Crystal record: K2BaSiSe4 (I-42m)

This crystal was modelled from Na2BaSiSe4 (I-42m; itself a constructed crystal) by replacing Na by K.

Method
Structure relaxed by HSE06 in the program VASP. Relaxed separately: r2SCAN (VASP) and the machine-learned potential MACE-MPA-0.

Computing times, on virtual CPUs of a shared Intel Xeon server
Method | k-points | One run
HSE06 (VASP) | 3×3×3 | not given
r2SCAN (VASP) | 5×5×5 | not given
rSCAN (GPAW) | 5×5×5 | 5 min on 2 CPUs
HSEsol (VASP) | 3×3×3 | not given
MACE-MPA-0 | n/a | under 1 s on 1 CPU
One run is the wall time to compute the 8-atom cell from scratch, at fixed geometry with those k-points, plus any analysis of its bands, orbitals and charges, which differs between methods. Semilocal runs correct the energies, forces and stresses of HSE06 (VASP) for a coarse k-mesh, and a single run's time leaves them out.

A machine-learned potential finds that this structure, once disturbed, distorts and gains at least 44 meV per atom. The HSE06 k-mesh is coarse, which can put its gap about 0.05 eV off.

Structure
The crystal is tetragonal (I-42m). Its primitive cell in JSON:
{"lattice_angstrom": [[-4.1499, 4.1499, 3.9503], [4.1499, -4.1499, 3.9503], [4.1499, 4.1499, -3.9503]], "species": ["K", "K", "Si", "Se", "Se", "Se", "Se", "Ba"], "fractional": [[0.75, 0.25, 0.5], [0.25, 0.75, 0.5], [0.5, 0.5, 0.0], [0.4959, 0.4959, 0.32], [0.5041, 0.8242, 0.0], [0.1758, 0.1758, 0.68], [0.8242, 0.5041, 0.0], [0.0, 0.0, 0.0]]}

Stability
At 0 K, PBEsol in the program GPAW finds it unstable, with imaginary vibration at the zone centre (down to 34i cm⁻¹).

Properties
Band gap (eV): HSE06 gives 3.17, r2SCAN gives 2.76
Formation energy (eV/atom): HSE06 gives −1.303, r2SCAN gives −1.357, MACE-MPA-0 gives −1.159
Volume per atom (Å³): HSE06 gives 34.02, r2SCAN gives 33.62, MACE-MPA-0 gives 34.46
Harmonic-mean electron mass (m_e): r2SCAN gives 0.312

In HSE06 the gap is indirect. Local-orbital PBEsol+D3 in the program SIESTA disagrees on the volume per atom, giving 31.07 Å³. LDA in the program Quantum ESPRESSO disagrees on the band gap, giving 1.93 eV.